Relaxed point defects in BeSnP2 (I-42d)

Each is one defect in a periodic cell, named by the atoms that it adds and removes. Nearby atoms may have rearranged, and its site needn't be the most stable one. Unless it was free, the lattice is the bulk crystal's, which may come from another functional.

Ag in place of one Be atom (AgBe31P64Sn32, charge -1), relaxed in r2SCAN:
128
Lattice="10.8164 10.8164 0 -10.8164 10.8164 0 0 10.8164 10.8748" pbc="T T T"
Be 5.401 5.413 0.003
Sn 2.702 8.102 0.002
Sn -8.106 13.524 0.028
Sn -2.71 13.518 0.001
Sn -2.726 18.909 0.024
P -1.08 4.05 1.343
P -6.505 9.468 1.347
P -1.085 9.462 1.345
P 4.329 9.464 1.346
P -6.465 14.885 1.347
P -1.084 14.877 1.349
P 4.333 14.869 1.347
P -4.34 6.76 1.367
P 1.076 6.753 1.371
P -4.337 12.167 1.368
P 1.077 12.167 1.367
P 6.496 12.165 1.365
P -4.361 17.559 1.365
P 1.074 17.58 1.363
P -9.666 12.3 1.499
P -1.173 20.134 1.491
Sn -2.708 5.397 2.705
Be -5.42 8.124 2.71
Be -0.003 8.117 2.715
Be 5.404 8.115 2.719
Sn -8.107 10.837 2.733
Sn -2.711 10.811 2.719
Sn 2.706 10.81 2.72
Be -5.406 13.534 2.72
Be -0.002 13.53 2.715
Be 5.414 13.519 2.711
Sn -8.108 16.211 2.718
Sn -2.712 16.23 2.716
Sn 2.701 16.222 2.705
Sn -2.717 21.608 2.731
Be 0.006 2.762 2.768
Be -0.011 18.88 2.772
P -1.359 7.027 4.072
P -4.065 9.181 4.072
P 1.345 9.188 4.075
P -6.75 12.447 4.091
P -1.354 12.439 4.073
P 4.06 12.44 4.076
P -9.466 14.616 4.105
P -4.057 14.6 4.073
P 1.351 14.597 4.073
P 6.759 14.593 4.076
P -6.766 17.848 4.075
P -1.356 17.825 4.106
P 4.05 17.846 4.076
P -4.071 19.999 4.088
P 1.355 20.004 4.079
P -1.358 23.255 4.079
Be -2.708 8.12 5.43
Be 2.699 8.116 5.43
Sn -0.006 10.811 5.442
Be -8.112 13.53 5.443
Be -2.71 13.534 5.426
Be 2.698 13.525 5.43
Be 8.109 13.524 5.438
Sn -5.412 16.222 5.437
Sn -0.008 16.208 5.447
Sn 5.403 16.216 5.435
Be -2.714 18.936 5.44
Be 2.698 18.935 5.439
Sn -5.405 21.618 5.428
Sn -0.003 21.626 5.43
Sn 5.393 21.626 5.425
Sn -0.002 27.043 5.445
P -1.632 9.459 6.803
P -3.811 12.171 6.751
P 1.619 12.175 6.781
P -7.036 14.87 6.808
P -1.637 14.882 6.793
P 3.778 14.868 6.806
P -9.19 17.564 6.772
P -3.79 17.582 6.788
P 1.625 17.569 6.787
P 7.03 17.577 6.784
P -7.02 20.278 6.781
P -1.628 20.281 6.807
P 3.78 20.274 6.809
P -3.791 22.986 6.787
P 1.622 22.983 6.787
P -1.633 25.691 6.807
Be -2.763 10.837 8.097
Be 2.753 10.822 8.101
Sn -0.028 13.522 8.145
Be -2.713 16.235 8.15
Sn -10.799 18.914 8.138
Sn -5.402 13.523 8.156
Be -8.11 16.23 8.151
Be 2.695 16.222 8.159
Be 8.115 16.239 8.158
Sn -5.423 18.918 8.157
Sn -0.003 18.918 8.152
Sn 5.408 18.921 8.166
Be -2.709 21.64 8.154
Be 2.704 21.638 8.154
Sn -5.416 24.33 8.166
Sn -0.003 24.334 8.153
P -1.49 11.968 9.385
P -9.322 20.465 9.368
P 1.346 15.128 9.517
P -4.073 15.168 9.515
P -6.749 17.272 9.516
P -1.356 17.295 9.514
P 4.049 17.291 9.514
P 1.35 20.548 9.514
P -4.064 20.55 9.512
P 6.762 20.551 9.516
P -6.77 22.707 9.521
P -1.357 22.708 9.515
P 4.057 22.708 9.51
P -4.059 25.965 9.514
P 1.349 25.962 9.513
P -1.354 28.128 9.515
Sn -2.717 13.526 10.846
Sn -8.103 18.909 10.847
Be -5.411 16.23 10.867
Be -0.002 16.225 10.872
Sn -2.713 18.92 10.869
Be -5.419 21.636 10.873
Be -0.004 21.639 10.872
Be 5.41 21.642 10.871
Sn 2.704 24.333 10.871
Be -0.007 27.053 10.871
Ag 0.002 32.419 10.873

Ag in place of one Be atom (AgBe31P64Sn32, charge +1), relaxed in r2SCAN:
128
Lattice="10.8164 10.8164 0 -10.8164 10.8164 0 0 10.8164 10.8748" pbc="T T T"
Sn -2.716 2.73 0.004
Sn 2.712 2.721 0.001
Be -0.002 5.42 0.002
Be 5.404 5.404 0.002
Sn -2.713 8.114 0
Sn 2.709 8.11 0.003
Be -0.003 10.818 0.003
Be 5.416 10.815 0.008
Sn -2.709 13.509 0
Sn 2.706 13.505 0.002
Be -0.003 16.213 0.003
Be 5.407 16.225 0.009
Sn -2.717 18.89 0.024
Ag 0.025 21.617 0.012
P -6.516 9.465 1.334
P -1.078 9.459 1.348
P 4.334 14.865 1.345
P -1.086 4.079 1.355
P -4.345 6.772 1.366
P 1.08 6.763 1.371
P 4.337 9.459 1.355
P -4.339 12.162 1.367
P 1.077 12.165 1.37
P 6.502 12.164 1.367
P -6.466 14.884 1.36
P -1.081 14.862 1.351
P -4.35 17.551 1.384
P 1.071 17.57 1.367
P -9.698 12.355 1.519
P -1.156 20.145 1.504
Be -0.001 8.114 2.719
Sn -2.708 10.806 2.71
Sn 2.707 10.811 2.717
Be -5.414 13.509 2.718
Be 0.001 13.519 2.718
Be 5.418 13.518 2.715
Sn -8.114 16.219 2.722
Sn -2.71 16.203 2.726
Sn 2.709 16.213 2.714
Sn 8.091 16.236 2.727
Be -5.41 18.923 2.726
Be 5.39 18.936 2.715
Sn 2.689 21.616 2.729
Be 10.777 13.595 2.796
Be -0.007 18.852 2.782
Sn -2.72 21.611 2.752
P -1.356 7.033 4.077
P -4.061 9.186 4.074
P 1.355 9.184 4.075
P -6.758 12.436 4.089
P -1.353 12.43 4.074
P 4.065 12.438 4.071
P -9.459 14.615 4.109
P -4.062 14.579 4.086
P 1.356 14.593 4.069
P 6.757 14.597 4.08
P -6.762 17.844 4.081
P -1.366 17.82 4.107
P 4.047 17.852 4.076
P -4.074 19.995 4.099
P 1.338 20 4.09
P -1.371 23.256 4.102
Be 2.699 8.104 5.432
Sn 0.004 10.808 5.432
Be -2.691 13.514 5.438
Be 2.716 13.531 5.42
Sn -5.41 16.213 5.438
Sn 0.013 16.217 5.431
Sn 5.405 16.222 5.436
Sn 10.804 16.219 5.439
Be -2.713 18.926 5.449
Be 2.705 18.931 5.446
Be 8.107 18.924 5.432
Sn -5.406 21.623 5.434
Sn 5.407 21.61 5.443
Be 2.701 24.322 5.448
Be 8.098 13.527 5.455
Sn -0.009 21.628 5.454
P -1.618 9.449 6.799
P -3.774 12.17 6.791
P 1.639 12.176 6.76
P -7.031 14.857 6.806
P -1.634 14.904 6.775
P 3.778 14.878 6.808
P -9.18 17.535 6.759
P -3.789 17.573 6.792
P 1.628 17.578 6.79
P 7.035 17.576 6.789
P -7.025 20.275 6.782
P -1.638 20.278 6.812
P 3.782 20.28 6.818
P -3.792 22.984 6.793
P 1.624 22.978 6.797
P -1.633 25.69 6.815
Be 2.737 10.817 8.096
Sn 0.026 13.574 8.09
Be 8.106 21.585 8.138
Sn 0.01 29.679 8.112
Sn 5.399 13.513 8.159
Be -2.702 16.23 8.159
Be 2.71 16.236 8.157
Be 8.106 16.224 8.161
Sn -5.422 18.919 8.158
Sn -0.002 18.927 8.154
Sn 5.413 18.923 8.162
Be -2.713 21.635 8.159
Be 2.703 21.634 8.165
Sn -0.009 24.325 8.16
Sn 5.407 24.326 8.171
Be 2.703 27.019 8.153
P -9.363 20.45 9.344
P -1.419 12.039 9.379
P -4.075 15.168 9.509
P 1.352 15.161 9.516
P -6.754 17.271 9.507
P -1.355 17.307 9.517
P 4.061 17.303 9.52
P 1.349 20.549 9.52
P 6.776 20.546 9.533
P -4.072 20.552 9.514
P -6.778 22.703 9.519
P -1.357 22.699 9.518
P 4.062 22.695 9.522
P 1.349 25.947 9.518
P -4.061 25.957 9.52
P -1.35 28.112 9.522
Sn 2.698 29.711 10.849
Be -5.423 21.635 10.873

Ag in place of one Be atom (AgBe31P64Sn32, atomic moments summing to 0.6 μB), relaxed in r2SCAN:
128
Lattice="10.8164 10.8164 0 -10.8164 10.8164 0 0 10.8164 10.8748" pbc="T T T"
Sn -2.717 2.725 0.004
Be -5.411 5.414 0.002
Be -0.001 5.418 0.001
Be 5.404 5.411 0.006
Sn 2.704 8.105 0.002
Be -0.004 10.821 0
Be 5.41 10.821 0.002
Sn -8.101 13.538 0.011
Sn -2.711 13.513 0
Sn 2.701 13.512 0.002
Be -0.007 16.226 0
Sn -2.724 18.894 0.025
Ag 0.032 21.603 0.01
P -6.515 9.47 1.335
P -1.082 9.461 1.347
P 4.333 14.869 1.346
P -1.082 4.073 1.357
P -4.345 6.767 1.368
P 1.081 6.756 1.375
P 4.333 9.461 1.351
P -4.336 12.163 1.369
P 1.077 12.162 1.372
P 6.498 12.159 1.37
P -6.464 14.884 1.355
P -1.084 14.869 1.351
P -4.355 17.553 1.378
P 1.068 17.575 1.366
P -9.683 12.343 1.507
P -1.171 20.14 1.495
Be -5.426 8.127 2.711
Be -0.002 8.117 2.717
Be 5.405 8.112 2.723
Sn -2.706 10.81 2.717
Sn 2.708 10.807 2.722
Be -5.407 13.522 2.719
Be 0.001 13.527 2.717
Be 5.416 13.522 2.713
Sn -8.108 16.212 2.723
Sn -2.708 16.216 2.723
Sn 2.704 16.221 2.705
Sn 8.098 16.227 2.718
Sn -2.718 21.607 2.746
Sn 2.695 21.633 2.726
Be 10.799 13.595 2.786
Be -0.011 18.866 2.778
P -1.356 7.031 4.076
P -4.065 9.185 4.072
P 1.35 9.182 4.077
P -6.756 12.441 4.086
P -1.351 12.437 4.075
P 4.063 12.44 4.072
P -9.463 14.613 4.109
P -4.06 14.588 4.082
P 1.354 14.598 4.071
P 6.755 14.596 4.078
P -6.761 17.843 4.08
P -1.362 17.821 4.111
P 4.048 17.85 4.074
P -4.073 19.994 4.095
P 1.342 20.003 4.082
P -1.365 23.259 4.089
Be -2.71 8.116 5.429
Be 2.702 8.11 5.431
Sn -0.001 10.808 5.436
Be -2.7 13.524 5.435
Be 2.707 13.53 5.422
Be 8.102 13.527 5.445
Sn -5.411 16.215 5.441
Sn 0.002 16.214 5.442
Sn 5.399 16.22 5.434
Be -2.713 18.933 5.448
Be 2.701 18.938 5.439
Sn -5.406 21.621 5.43
Sn -0.01 21.628 5.439
Sn 5.402 21.621 5.436
Be 2.703 24.335 5.447
Sn -0.01 27.035 5.445
P -1.622 9.45 6.801
P -3.785 12.168 6.782
P 1.632 12.174 6.768
P -7.03 14.858 6.81
P -1.634 14.889 6.789
P 3.778 14.871 6.805
P -9.183 17.547 6.764
P -3.79 17.578 6.792
P 1.628 17.578 6.787
P 7.031 17.576 6.783
P -7.019 20.276 6.78
P -1.632 20.28 6.812
P 3.783 20.277 6.813
P -3.793 22.986 6.79
P 1.621 22.979 6.791
P -1.635 25.687 6.813
Be 2.751 10.823 8.093
Sn 0.016 13.558 8.114
Be 8.089 21.605 8.128
Sn 0.011 29.693 8.122
Be -8.109 16.217 8.152
Be -2.706 16.233 8.156
Be 2.708 16.235 8.154
Be 8.108 16.231 8.159
Sn -5.419 18.922 8.157
Sn -0.001 18.922 8.155
Sn 5.414 18.92 8.164
Be -2.709 21.642 8.157
Be 2.703 21.638 8.159
Sn -5.417 24.33 8.164
Sn -0.003 24.331 8.157
Sn 5.415 24.328 8.168
P -9.343 20.457 9.341
P -1.444 12.015 9.383
P -4.069 15.165 9.516
P 1.356 15.154 9.516
P -6.752 17.274 9.51
P -1.355 17.299 9.516
P 4.057 17.297 9.518
P 1.351 20.549 9.517
P 6.769 20.544 9.529
P -4.065 20.553 9.514
P -6.776 22.706 9.519
P -1.356 22.705 9.517
P 4.055 22.701 9.519
P -4.062 25.96 9.518
P 1.35 25.958 9.516
P -1.357 28.114 9.52
Sn 2.699 29.717 10.847
Sn -2.713 18.924 10.871
Be -5.42 21.64 10.871
